Relaxed point defects in AlScO3 (C2/m)

Each is one defect in a periodic cell, named by the atoms that it adds and removes. Nearby atoms may have rearranged, and its site needn't be the most stable one. Unless it was free, the lattice is the bulk crystal's, which may come from another functional.

One O vacancy (Al16O47Sc16, charge +2), loosely relaxed in r2SCAN:
79
Lattice="7.578 1.5567 -5.6108 -6.3049 7.7837 -0.0903 5.0317 7.7837 5.7913" pbc="T T T"
O 3.574 6.348 -5.133
Al 6.166 1.47 -4.478
Al 6.167 4.49 -4.48
O 0.744 7.731 -4.307
O 7.033 3.007 -4.197
Sc 2.829 4.649 -3.881
Sc 2.727 7.808 -3.772
Sc 2.724 10.848 -3.753
O 4.885 4.673 -3.257
O 4.907 1.523 -3.24
O 4.844 7.755 -3.207
O 4.817 10.916 -3.213
O 2.763 3.128 -2.413
O 2.677 6.198 -2.368
O 2.686 12.483 -2.391
O 2.68 9.321 -2.325
Sc 4.852 3.122 -1.812
Sc -1.547 7.768 -1.777
Sc 4.822 9.353 -1.76
Sc 4.76 6.243 -1.662
Sc 4.827 12.476 -1.707
O 6.891 9.366 -1.461
O 0.579 10.905 -1.473
O 6.846 6.238 -1.362
O 0.539 7.757 -1.44
O 0.622 4.58 -1.332
Al 1.394 12.474 -1.164
O 6.941 12.529 -1.24
Al 1.549 3.072 -1.12
Al 1.371 6.198 -1.142
Al 7.699 7.795 -1.118
Al 1.341 9.323 -1.132
Al 7.733 10.916 -1.085
O -1.799 6.17 -0.588
O -1.822 9.377 -0.583
O 4.54 10.91 -0.459
O 4.471 4.657 -0.428
O 4.5 7.824 -0.421
O 10.786 9.336 -0.379
O 4.44 14.003 -0.44
O -4.466 7.779 0.524
O 1.777 12.436 0.54
O 2.269 2.991 0.566
O 1.779 6.244 0.562
O 8.132 7.8 0.582
O 1.707 9.319 0.568
O 8.167 10.899 0.616
Al -2.167 5.453 0.925
Al -2.221 10.119 0.915
Al 4.93 10.916 1.249
Al 4.898 13.991 1.245
Al 4.901 4.854 1.278
Al 4.982 7.865 1.262
O -0.657 4.513 1.362
O -0.739 11.016 1.439
O 5.807 9.397 1.542
O 5.786 12.477 1.536
O 5.797 6.324 1.555
Sc 1.432 4.695 1.834
Sc 1.362 10.895 1.818
Sc 1.577 14.023 1.8
Sc 1.742 7.795 1.865
Sc 7.873 9.328 1.894
O 3.609 10.876 2.434
O 3.567 4.727 2.459
O 3.671 7.801 2.475
O 3.627 14.014 2.463
O 1.43 6.226 3.282
O 1.451 9.337 3.309
O 1.479 12.46 3.294
O 1.432 15.57 3.338
Sc 3.596 12.414 3.862
Sc 3.553 6.205 4.01
Sc 3.549 9.362 3.98
O -0.67 13.986 4.363
O 5.638 9.358 4.453
Al 0.283 12.493 4.591
Al 0.164 15.563 4.596
O 3.161 10.9 5.239

One O vacancy (Al16O47Sc16), loosely relaxed in r2SCAN:
79
Lattice="7.578 1.5567 -5.6108 -6.3049 7.7837 -0.0903 5.0317 7.7837 5.7913" pbc="T T T"
O 3.113 6.228 -5.186
Al 6.196 1.557 -4.436
Al 6.184 4.677 -4.436
O 0.731 7.776 -4.27
O 7.038 3.12 -4.174
Sc 2.813 4.661 -3.91
Sc 2.796 7.772 -3.916
Sc 2.798 10.908 -3.912
O 4.889 1.557 -3.224
O 4.88 4.674 -3.228
O 4.865 7.793 -3.244
O 2.7 3.121 -2.391
O 2.693 6.241 -2.401
O 2.684 9.339 -2.43
O 2.691 12.442 -2.399
O 9.003 7.784 -2.303
Sc -1.552 7.782 -1.807
Sc 4.768 3.116 -1.718
Sc 4.763 6.228 -1.714
Sc 4.763 9.34 -1.722
Sc 4.766 12.456 -1.716
O 0.545 4.67 -1.443
O 6.846 6.231 -1.356
O 0.542 7.785 -1.449
O 6.844 9.34 -1.356
O 0.546 10.901 -1.444
O 6.846 12.449 -1.347
Al 1.393 3.113 -1.182
Al 1.385 6.229 -1.188
Al 1.388 9.34 -1.197
Al 1.388 12.459 -1.181
Al 7.698 7.786 -1.089
Al 7.7 10.893 -1.092
O -1.82 6.223 -0.52
O -1.822 9.346 -0.522
O 4.479 4.674 -0.433
O 4.479 7.787 -0.432
O 4.469 10.894 -0.44
O 4.469 14.008 -0.436
O 10.779 9.341 -0.339
O 1.837 3.113 0.517
O 1.827 6.229 0.51
O 1.831 9.342 0.502
O 1.819 12.464 0.519
O 8.117 7.781 0.615
O 8.126 10.887 0.61
Al -1.389 6.228 1.178
Al -1.388 9.34 1.176
Al 4.913 4.667 1.267
Al 4.918 7.785 1.272
Al 4.913 10.896 1.26
Al 4.904 14.005 1.263
O -0.543 4.673 1.437
O -0.543 7.785 1.436
O -0.545 10.896 1.438
O 5.752 6.224 1.528
O 5.757 9.344 1.527
O 5.759 12.453 1.519
Sc 1.542 4.68 1.801
Sc 1.545 7.791 1.799
Sc 1.546 10.898 1.794
Sc 1.522 14.017 1.825
Sc 7.834 9.328 1.911
O -2.711 9.332 2.367
O 3.607 4.667 2.476
O 3.605 7.784 2.473
O 3.611 10.898 2.471
O 3.605 14.01 2.476
O 1.423 9.34 3.305
O 1.423 12.446 3.312
O 1.418 15.568 3.341
Sc 3.515 6.232 3.991
Sc 3.514 9.337 3.989
Sc 3.491 12.45 3.985
O -0.723 14.009 4.281
O 5.581 9.342 4.371
Al 0.117 12.452 4.518
Al 0.161 15.568 4.687
O 3.202 10.897 5.269

One O vacancy (Al16O47Sc16, charge -2), loosely relaxed in r2SCAN:
79
Lattice="7.578 1.5567 -5.6108 -6.3049 7.7837 -0.0903 5.0317 7.7837 5.7913" pbc="T T T"
O 3.085 6.203 -5.195
Al 6.128 4.549 -4.453
Al 6.193 1.514 -4.407
O 7.045 3.053 -4.156
O 0.746 7.757 -4.235
Sc 2.791 4.658 -3.892
Sc 2.865 7.79 -3.932
Sc 2.857 10.941 -3.927
O 4.909 7.774 -3.251
O 4.875 1.535 -3.203
O 4.838 4.603 -3.232
O 2.682 3.101 -2.377
O 2.697 6.237 -2.417
O 2.715 9.34 -2.417
O 2.695 12.45 -2.386
O 9.038 7.788 -2.204
Sc 4.782 6.235 -1.769
Sc 4.782 9.363 -1.767
Sc 4.754 12.484 -1.755
Sc 4.756 3.099 -1.664
Sc -1.547 7.766 -1.728
O 0.549 4.692 -1.43
O 6.856 6.208 -1.353
O 0.562 7.788 -1.389
O 6.864 9.339 -1.378
O 0.551 10.878 -1.418
O 6.847 12.452 -1.366
Al 1.378 3.129 -1.166
Al 1.43 6.234 -1.154
Al 1.443 9.336 -1.161
Al 1.401 12.437 -1.172
Al 7.682 7.776 -1.086
Al 7.69 10.899 -1.097
O 4.432 4.714 -0.478
O -1.787 6.203 -0.477
O 4.534 7.799 -0.481
O -1.798 9.342 -0.474
O 4.514 10.912 -0.459
O 4.499 14.011 -0.417
O 10.801 9.336 -0.311
O -4.478 7.795 0.408
O 1.825 3.154 0.52
O 1.998 6.24 0.491
O 2.008 9.339 0.487
O 1.84 12.44 0.523
O 8.101 7.775 0.621
O 8.093 10.882 0.615
Al 4.811 4.785 1.235
Al -1.19 6.197 1.243
Al 4.857 7.82 1.246
Al -1.194 9.379 1.246
Al 4.878 10.902 1.256
Al 4.907 14.002 1.285
O -0.595 4.471 1.427
O -0.59 11.107 1.398
O 5.737 6.286 1.504
O 5.744 9.356 1.518
O 5.747 12.444 1.537
Sc 1.415 4.786 1.798
Sc 1.225 7.788 1.781
Sc 1.43 10.797 1.781
Sc 1.521 13.97 1.803
Sc 7.833 9.323 1.907
O -2.667 9.374 2.37
O 3.56 4.716 2.484
O 3.617 7.787 2.498
O 3.601 10.906 2.483
O 3.6 14.011 2.493
O 1.418 12.452 3.319
O 1.42 15.561 3.326
O 1.464 9.341 3.386
Sc 3.473 9.313 3.936
Sc 3.463 6.25 3.966
Sc 3.467 12.434 4.015
O -0.727 14.01 4.265
O 5.578 9.354 4.36
Al 0.104 12.451 4.508
Al 0.097 15.573 4.511
O 3.162 10.846 5.254

One O vacancy (Al16O47Sc16, charge -1, atomic moments summing to 0.6 μB), loosely relaxed in r2SCAN:
79
Lattice="7.578 1.5567 -5.6108 -6.3049 7.7837 -0.0903 5.0317 7.7837 5.7913" pbc="T T T"
O 3.093 6.211 -5.195
Al 6.192 1.538 -4.419
Al 6.168 4.62 -4.438
O 0.739 7.77 -4.251
O 7.045 3.086 -4.167
Sc 2.805 4.66 -3.9
Sc 2.844 7.783 -3.923
Sc 2.845 10.908 -3.921
O 4.877 1.545 -3.215
O 4.863 4.636 -3.228
O 4.9 7.776 -3.235
O 2.69 3.102 -2.384
O 2.696 6.228 -2.407
O 2.705 9.336 -2.405
O 2.698 12.444 -2.393
O 9.01 7.763 -2.253
Sc -1.545 7.773 -1.768
Sc 4.759 3.101 -1.68
Sc 4.772 6.227 -1.737
Sc 4.766 9.344 -1.735
Sc 4.759 12.464 -1.731
O 0.545 4.673 -1.444
O 0.55 7.782 -1.426
O 6.862 9.335 -1.388
O 0.546 10.887 -1.435
O 6.842 12.453 -1.356
O 6.847 6.208 -1.346
Al 1.38 3.114 -1.18
Al 1.403 6.226 -1.178
Al 1.409 9.335 -1.179
Al 1.397 12.441 -1.182
Al 7.682 7.769 -1.089
Al 7.685 10.9 -1.095
O -1.79 6.218 -0.49
O 4.499 7.786 -0.451
O -1.794 9.332 -0.487
O 4.451 4.687 -0.446
O 4.495 10.899 -0.44
O 4.485 14.009 -0.424
O 10.786 9.335 -0.324
O -4.478 7.783 0.409
O 1.831 3.126 0.511
O 1.879 6.229 0.502
O 1.892 9.336 0.499
O 1.839 12.446 0.516
O 8.111 7.778 0.612
O 8.101 10.883 0.609
Al -1.265 6.258 1.223
Al -1.261 9.306 1.227
Al 4.874 4.71 1.257
Al 4.865 7.795 1.266
Al 4.901 10.897 1.266
Al 4.911 14.006 1.276
O -0.555 4.58 1.438
O -0.553 10.987 1.422
O 5.743 6.252 1.52
O 5.745 9.339 1.524
O 5.756 12.449 1.531
Sc 1.495 4.709 1.789
Sc 1.277 7.782 1.8
Sc 1.502 10.856 1.785
Sc 1.528 13.991 1.799
Sc 7.835 9.329 1.899
O -2.672 9.346 2.381
O 3.586 4.684 2.477
O 3.577 7.782 2.482
O 3.604 10.903 2.479
O 3.602 14.009 2.484
O 1.42 12.454 3.315
O 1.42 15.56 3.319
O 1.437 9.356 3.351
Sc 3.464 6.239 3.97
Sc 3.471 9.319 3.958
Sc 3.478 12.443 4.01
O 5.57 9.342 4.349
O -0.737 14.007 4.259
Al 0.105 12.452 4.509
Al 0.099 15.566 4.509
O 3.188 10.87 5.267

One O vacancy (Al32O95Sc32, charge +1, atomic moments summing to 0.4 μB), relaxed in r2SCAN:
159
Lattice="0 -12.454 0 12.6097 0 0.1806 -2.5463 -6.227 11.4021" pbc="T T T"
O 1.822 -12.453 0.51
O 1.847 -9.348 0.513
O 1.828 -6.227 0.511
O 1.847 -3.105 0.513
O 8.044 -10.922 0.616
O 8.138 -7.788 0.599
O 8.139 -4.664 0.6
O 8.045 -1.53 0.616
Al 4.851 -10.762 1.253
Al 4.899 -7.75 1.268
Al 4.898 -4.703 1.268
Al 4.851 -1.692 1.253
Al 11.251 -12.453 1.354
Al 11.214 -9.337 1.364
Al 11.221 -6.226 1.364
Al 11.214 -3.115 1.364
O 5.759 -9.289 1.535
O 5.769 -6.227 1.526
O 5.759 -3.165 1.535
O 12.073 -10.892 1.618
O 12.066 -7.786 1.618
O 12.066 -4.666 1.618
O 12.072 -1.561 1.618
Sc 1.53 -10.899 1.79
Sc 1.538 -7.782 1.791
Sc 1.538 -4.672 1.791
Sc 1.53 -1.554 1.79
Sc 7.998 -12.453 1.927
Sc 7.849 -9.328 1.891
Sc 7.858 -6.227 1.88
Sc 7.85 -3.124 1.891
O 3.62 -10.91 2.481
O 3.6 -7.782 2.48
O 3.6 -4.672 2.48
O 3.62 -1.543 2.481
O 9.943 -12.453 2.572
O 9.906 -9.352 2.572
O 9.915 -6.226 2.574
O 9.907 -3.1 2.572
O 1.426 -12.454 3.307
O 1.428 -9.349 3.304
O 1.418 -6.227 3.303
O 1.428 -3.106 3.304
O 7.736 -14 3.391
O 7.737 -10.907 3.39
O 7.727 -7.784 3.397
O 7.727 -4.669 3.396
Sc 3.471 -12.454 4.009
Sc 3.484 -9.33 4.007
Sc 3.479 -6.228 3.994
Sc 3.484 -3.124 4.007
Sc 9.808 -14.025 4.115
Sc 9.808 -10.882 4.116
Sc 9.793 -7.78 4.085
Sc 9.793 -4.674 4.085
O 5.583 -12.453 4.238
O -0.727 -14.01 4.258
O -0.727 -10.898 4.258
O 5.572 -9.341 4.334
O -0.733 -7.787 4.256
O 5.566 -6.227 4.342
O -0.733 -4.667 4.256
O 5.572 -3.113 4.334
Al 0.12 -12.454 4.519
Al 0.12 -9.338 4.514
Al 0.111 -6.227 4.512
Al 0.121 -3.115 4.514
Al 6.416 -14.01 4.587
Al 6.417 -10.897 4.587
Al 6.415 -7.782 4.602
Al 6.415 -4.672 4.602
O 3.209 -14.011 5.274
O 3.21 -10.898 5.275
O 3.197 -7.784 5.276
O 3.197 -4.671 5.276
O 9.51 -12.454 5.368
O 9.501 -9.336 5.373
O 9.505 -6.227 5.366
O 9.501 -3.118 5.373
O 0.558 -15.564 6.211
O 0.56 -12.453 6.214
O 0.558 -9.343 6.211
O 0.552 -6.227 6.21
O 6.839 -14 6.285
O 6.84 -10.906 6.286
O 6.853 -7.785 6.3
O 6.853 -4.668 6.3
Al 3.644 -14.011 6.976
Al 3.645 -10.896 6.976
Al 3.642 -7.783 6.972
Al 3.641 -4.67 6.972
Al 9.943 -15.57 7.073
Al 9.945 -12.454 7.071
Al 9.943 -9.337 7.073
Al 9.939 -6.227 7.066
O 4.486 -15.569 7.227
O 4.489 -12.454 7.219
O 4.486 -9.339 7.228
O 4.484 -6.227 7.23
O 10.791 -14.012 7.318
O 10.79 -10.895 7.318
O 10.789 -7.781 7.323
O 10.789 -4.672 7.323
Sc 0.262 -14.011 7.495
Sc 0.262 -10.896 7.495
Sc 0.26 -7.785 7.486
Sc 0.26 -4.669 7.486
Sc 6.571 -15.563 7.579
Sc 6.573 -12.453 7.587
Sc 6.572 -9.343 7.579
Sc 6.57 -6.226 7.583
O 2.335 -14.011 8.182
O 2.334 -10.896 8.182
O 2.331 -7.785 8.178
O 2.331 -4.668 8.179
O 8.632 -15.567 8.275
O 8.636 -12.453 8.274
O 8.632 -9.339 8.275
O 8.632 -6.226 8.275
O 0.147 -15.574 9.01
O 0.142 -12.454 9.005
O 0.147 -9.335 9.01
O 0.145 -6.227 9.008
O 6.44 -17.124 9.103
O 6.448 -14.011 9.094
O 6.448 -10.896 9.094
O 6.441 -7.784 9.103
Sc 2.211 -15.556 9.673
Sc 2.205 -12.454 9.692
Sc 2.212 -9.351 9.673
Sc 2.209 -6.227 9.656
Sc 8.508 -17.124 9.785
Sc 8.511 -14.011 9.791
Sc 8.511 -10.896 9.791
Sc 8.508 -7.783 9.785
O -2.015 -17.124 9.967
O -2.011 -14.015 9.967
O -2.011 -10.894 9.967
O -2.015 -7.784 9.967
O 4.276 -6.226 10.047
O 4.287 -15.562 10.052
O 4.291 -12.453 10.055
O 4.287 -9.344 10.052
Al -1.161 -15.569 10.218
Al -1.165 -12.454 10.215
Al -1.161 -9.339 10.218
Al -1.166 -6.227 10.212
Al 5.122 -17.124 10.298
Al 5.143 -14.009 10.304
Al 5.144 -10.898 10.304
Al 5.123 -7.782 10.298
O 1.957 -17.141 10.978
O 1.913 -14.014 10.975
O 1.913 -10.894 10.974
O 1.957 -7.767 10.978
O 8.214 -15.574 11.074
O 8.228 -12.454 11.072
O 8.214 -9.334 11.074
O 8.212 -6.226 11.078
